Relaxed structures from a DFT study of Ir(CO)2 adsorbed on Al/Ir-terminated IrAl(110)

They can include metastable forms and reference structures, such as a clean host or a free molecule. Learned potentials proposed many of the starting structures, and made any amorphous part.

A slab (Al32C2Ir33O2), relaxed in rev-vdW-DF2 with the first 32 atoms held:
69
Lattice="10.4141 0 0 -3.4714 9.8185 0 0 0 25" pbc="T T F"
Ir 0.868 1.227 6
Al 3.471 1.227 6
Ir 6.075 1.227 6
Al 8.678 1.227 6
Al 0 3.682 6
Ir 2.603 3.682 6
Al 5.207 3.682 6
Ir 7.81 3.682 6
Ir -0.868 6.136 6
Al 1.736 6.136 6
Ir 4.339 6.136 6
Al 6.943 6.136 6
Al -1.736 8.591 6
Ir 0.868 8.591 6
Al 3.471 8.591 6
Ir 6.075 8.591 6
Al 0 0 8.126
Ir 2.603 0 8.126
Al 5.207 0 8.126
Ir 7.81 0 8.126
Ir -0.868 2.455 8.126
Al 1.736 2.455 8.126
Ir 4.339 2.455 8.126
Al 6.943 2.455 8.126
Al -1.736 4.909 8.126
Ir 0.868 4.909 8.126
Al 3.471 4.909 8.126
Ir 6.075 4.909 8.126
Ir -2.603 7.364 8.126
Al 0 7.364 8.126
Ir 2.603 7.364 8.126
Al 5.207 7.364 8.126
Ir 0.869 1.227 10.195
Ir 6.076 1.227 10.209
Ir 2.628 3.665 10.207
Ir 7.815 3.687 10.194
Ir -0.868 6.136 10.193
Ir 4.34 6.136 10.195
Ir 0.865 8.586 10.194
Ir 6.052 8.608 10.206
Al 3.475 1.227 10.306
Al 8.676 1.227 10.306
Al 0.016 3.689 10.256
Al 5.209 3.679 10.306
Al 1.735 6.12 10.256
Al 6.945 6.153 10.256
Al -1.75 8.584 10.257
Al 3.471 8.594 10.305
Ir 7.795 0.011 12.34
Ir 4.359 2.442 12.341
Ir -0.805 2.5 12.269
Ir 0.881 4.9 12.274
Ir 6.098 4.982 12.269
Ir 2.582 7.29 12.269
Ir 7.799 7.372 12.274
Ir -0.929 9.773 12.27
Al 10.379 0.005 12.504
Al 1.773 2.449 12.504
Al 7.058 2.615 12.465
Al 3.49 4.877 12.504
Al -1.7 4.958 12.547
Al -0.034 7.314 12.547
Al 5.191 7.395 12.504
Al 1.624 9.658 12.466
Ir 6.079 1.226 14.209
C 7.32 0.344 15.331
C 4.836 2.108 15.328
O 4.099 2.629 16.05
O 4.584 9.639 16.054

A slab (Al32C2Ir33O2), relaxed in rev-vdW-DF2 with the first 32 atoms held:
69
Lattice="10.4141 0 0 -3.4714 9.8185 0 0 0 25" pbc="T T F"
Ir 0.868 1.227 6
Al 3.471 1.227 6
Ir 6.075 1.227 6
Al 8.678 1.227 6
Al 0 3.682 6
Ir 2.603 3.682 6
Al 5.207 3.682 6
Ir 7.81 3.682 6
Ir -0.868 6.136 6
Al 1.736 6.136 6
Ir 4.339 6.136 6
Al 6.943 6.136 6
Al -1.736 8.591 6
Ir 0.868 8.591 6
Al 3.471 8.591 6
Ir 6.075 8.591 6
Al 0 0 8.126
Ir 2.603 0 8.126
Al 5.207 0 8.126
Ir 7.81 0 8.126
Ir -0.868 2.455 8.126
Al 1.736 2.455 8.126
Ir 4.339 2.455 8.126
Al 6.943 2.455 8.126
Al -1.736 4.909 8.126
Ir 0.868 4.909 8.126
Al 3.471 4.909 8.126
Ir 6.075 4.909 8.126
Ir -2.603 7.364 8.126
Al 0 7.364 8.126
Ir 2.603 7.364 8.126
Al 5.207 7.364 8.126
Ir 0.844 1.244 10.207
Ir 6.071 1.222 10.194
Ir 2.604 3.682 10.195
Ir 7.81 3.682 10.208
Ir -0.864 6.142 10.194
Ir 4.363 6.12 10.206
Ir 0.868 8.591 10.193
Ir 6.075 8.591 10.195
Al 3.457 1.221 10.256
Al 8.677 1.23 10.305
Al -0.003 3.682 10.305
Al 5.21 3.682 10.305
Al 1.75 6.143 10.256
Al 6.944 6.133 10.305
Al -1.734 8.607 10.256
Al 3.47 8.575 10.256
Ir 2.592 0.009 12.273
Ir 4.277 2.409 12.269
Ir 9.528 2.468 12.339
Ir 6.092 4.897 12.34
Ir 0.93 4.955 12.269
Ir -2.582 7.438 12.269
Ir 2.615 7.355 12.273
Ir 4.317 9.745 12.269
Al 10.398 0.033 12.504
Al 6.829 2.294 12.466
Al 1.7 2.46 12.504
Al 3.507 4.904 12.504
Al -1.622 5.07 12.466
Al 5.223 7.331 12.504
Al 0.034 7.413 12.547
Al 1.702 9.77 12.547
Ir 7.811 3.682 14.209
C 9.055 2.801 15.326
C 6.565 4.562 15.327
O -0.619 2.277 16.044
O 5.826 5.083 16.046

A slab (Al32C2Ir33O2), relaxed in rev-vdW-DF2 with the first 32 atoms held:
69
Lattice="10.4141 0 0 -3.4714 9.8185 0 0 0 25" pbc="T T F"
Ir 0.868 1.227 6
Al 3.471 1.227 6
Ir 6.075 1.227 6
Al 8.678 1.227 6
Al 0 3.682 6
Ir 2.603 3.682 6
Al 5.207 3.682 6
Ir 7.81 3.682 6
Ir -0.868 6.136 6
Al 1.736 6.136 6
Ir 4.339 6.136 6
Al 6.943 6.136 6
Al -1.736 8.591 6
Ir 0.868 8.591 6
Al 3.471 8.591 6
Ir 6.075 8.591 6
Al 0 0 8.126
Ir 2.603 0 8.126
Al 5.207 0 8.126
Ir 7.81 0 8.126
Ir -0.868 2.455 8.126
Al 1.736 2.455 8.126
Ir 4.339 2.455 8.126
Al 6.943 2.455 8.126
Al -1.736 4.909 8.126
Ir 0.868 4.909 8.126
Al 3.471 4.909 8.126
Ir 6.075 4.909 8.126
Ir -2.603 7.364 8.126
Al 0 7.364 8.126
Ir 2.603 7.364 8.126
Al 5.207 7.364 8.126
Ir 0.868 1.225 10.193
Ir 6.047 1.246 10.239
Ir 2.641 3.655 10.219
Ir 7.812 3.686 10.195
Ir -0.871 6.138 10.189
Ir 4.341 6.136 10.193
Ir 0.864 8.588 10.195
Ir 6.059 8.602 10.2
Al 3.465 1.217 10.308
Al 8.672 1.229 10.289
Al 0.015 3.69 10.251
Al 5.215 3.691 10.308
Al 1.733 6.119 10.251
Al 6.946 6.152 10.257
Al -1.75 8.582 10.257
Al 3.467 8.595 10.289
Ir -0.812 2.497 12.26
Ir 0.869 4.908 12.266
Ir 6.104 4.986 12.271
Ir 2.582 7.295 12.259
Ir 7.801 7.369 12.276
Ir -0.931 9.764 12.27
Ir 4.351 9.81 12.299
Ir 4.279 2.494 12.421
Al 10.385 0.002 12.521
Al 1.726 2.448 12.499
Al 7.071 2.59 12.46
Al 3.474 4.918 12.501
Al 5.194 7.39 12.52
Al 1.651 9.648 12.46
Al -1.701 4.955 12.554
Al -0.033 7.315 12.554
Ir 5.955 1.309 14.178
C 4.356 2.407 14.56
O 3.668 2.859 15.402
C 7.011 0.554 15.532
O 7.678 0.075 16.348

A slab (Al32C2Ir33O2), relaxed in rev-vdW-DF2 with the first 32 atoms held:
69
Lattice="10.4141 0 0 -3.4714 9.8185 0 0 0 25" pbc="T T F"
Ir 0.868 1.227 6
Al 3.471 1.227 6
Ir 6.075 1.227 6
Al 8.678 1.227 6
Al 0 3.682 6
Ir 2.603 3.682 6
Al 5.207 3.682 6
Ir 7.81 3.682 6
Ir -0.868 6.136 6
Al 1.736 6.136 6
Ir 4.339 6.136 6
Al 6.943 6.136 6
Al -1.736 8.591 6
Ir 0.868 8.591 6
Al 3.471 8.591 6
Ir 6.075 8.591 6
Al 0 0 8.126
Ir 2.603 0 8.126
Al 5.207 0 8.126
Ir 7.81 0 8.126
Ir -0.868 2.455 8.126
Al 1.736 2.455 8.126
Ir 4.339 2.455 8.126
Al 6.943 2.455 8.126
Al -1.736 4.909 8.126
Ir 0.868 4.909 8.126
Al 3.471 4.909 8.126
Ir 6.075 4.909 8.126
Ir -2.603 7.364 8.126
Al 0 7.364 8.126
Ir 2.603 7.364 8.126
Al 5.207 7.364 8.126
Ir 6.072 1.23 10.195
Ir 2.606 3.69 10.197
Ir 7.835 3.665 10.21
Ir -0.871 6.138 10.195
Ir 4.34 6.136 10.19
Al 1.738 6.16 10.25
Ir 0.81 8.632 10.238
Ir 6.069 8.586 10.197
Ir 0.908 1.199 10.255
Al 8.684 1.22 10.282
Al 3.477 1.252 10.296
Al 0.009 3.679 10.282
Al 5.222 3.692 10.256
Al 6.939 6.12 10.256
Al -1.757 8.577 10.296
Al 3.451 8.582 10.25
Ir 4.393 2.511 12.271
Ir 9.524 2.471 12.287
Ir 6.078 4.907 12.274
Ir 0.887 4.98 12.255
Ir 7.775 7.295 12.271
Ir 2.593 7.371 12.267
Ir 4.28 9.777 12.255
Al 5.22 0.011 12.491
Al 6.965 2.457 12.525
Al 1.804 2.622 12.459
Al 8.684 4.888 12.525
Al -0.006 7.348 12.491
Al 6.808 9.699 12.46
Ir -0.832 9.793 12.476
Al 3.498 4.962 12.556
Al 5.166 7.321 12.557
Ir 0.89 1.214 14.213
C -0.792 9.768 14.399
C -0.379 2.125 15.226
O -0.449 9.529 15.498
O 9.272 2.675 15.901

A slab (Al32C2Ir33O2), relaxed in rev-vdW-DF2 with the first 32 atoms held:
69
Lattice="10.4141 0 0 -3.4714 9.8185 0 0 0 25" pbc="T T F"
Ir 0.868 1.227 6
Al 3.471 1.227 6
Ir 6.075 1.227 6
Al 8.678 1.227 6
Al 0 3.682 6
Ir 2.603 3.682 6
Al 5.207 3.682 6
Ir 7.81 3.682 6
Ir -0.868 6.136 6
Al 1.736 6.136 6
Ir 4.339 6.136 6
Al 6.943 6.136 6
Al -1.736 8.591 6
Ir 0.868 8.591 6
Al 3.471 8.591 6
Ir 6.075 8.591 6
Al 0 0 8.126
Ir 2.603 0 8.126
Al 5.207 0 8.126
Ir 7.81 0 8.126
Ir -0.868 2.455 8.126
Al 1.736 2.455 8.126
Ir 4.339 2.455 8.126
Al 6.943 2.455 8.126
Al -1.736 4.909 8.126
Ir 0.868 4.909 8.126
Al 3.471 4.909 8.126
Ir 6.075 4.909 8.126
Ir -2.603 7.364 8.126
Al 0 7.364 8.126
Ir 2.603 7.364 8.126
Al 5.207 7.364 8.126
Ir 0.873 1.216 10.199
Ir 6.059 1.234 10.217
Ir 2.616 3.681 10.199
Al 5.216 3.692 10.242
Ir 7.813 3.683 10.199
Ir -0.868 6.133 10.199
Ir 4.344 6.138 10.195
Al -1.743 8.579 10.241
Ir 0.856 8.603 10.217
Ir 6.074 8.586 10.195
Al 3.466 1.231 10.307
Al 8.679 1.229 10.268
Al 0.008 3.676 10.276
Al 1.734 6.135 10.268
Al 6.943 6.136 10.277
Al 3.465 8.595 10.28
Ir 2.567 0.005 12.321
Ir 7.833 0.006 12.273
Ir 4.322 2.486 12.322
Ir 9.543 2.454 12.277
Ir 0.867 4.912 12.277
Ir 6.056 4.885 12.264
Ir 2.605 7.34 12.273
Ir -2.587 7.389 12.263
Al 0.002 0.019 12.543
Al 6.94 2.442 12.521
Al 3.454 4.9 12.543
Al 8.672 4.913 12.503
Al 0.011 7.371 12.521
Al 5.212 7.36 12.494
Al 1.716 2.468 12.569
Al 1.814 9.763 12.653
Ir 3.845 0.96 14.452
C 4.95 1.89 15.642
C -0.139 9.426 15.64
O 5.67 2.447 16.355
O -0.426 8.562 16.352
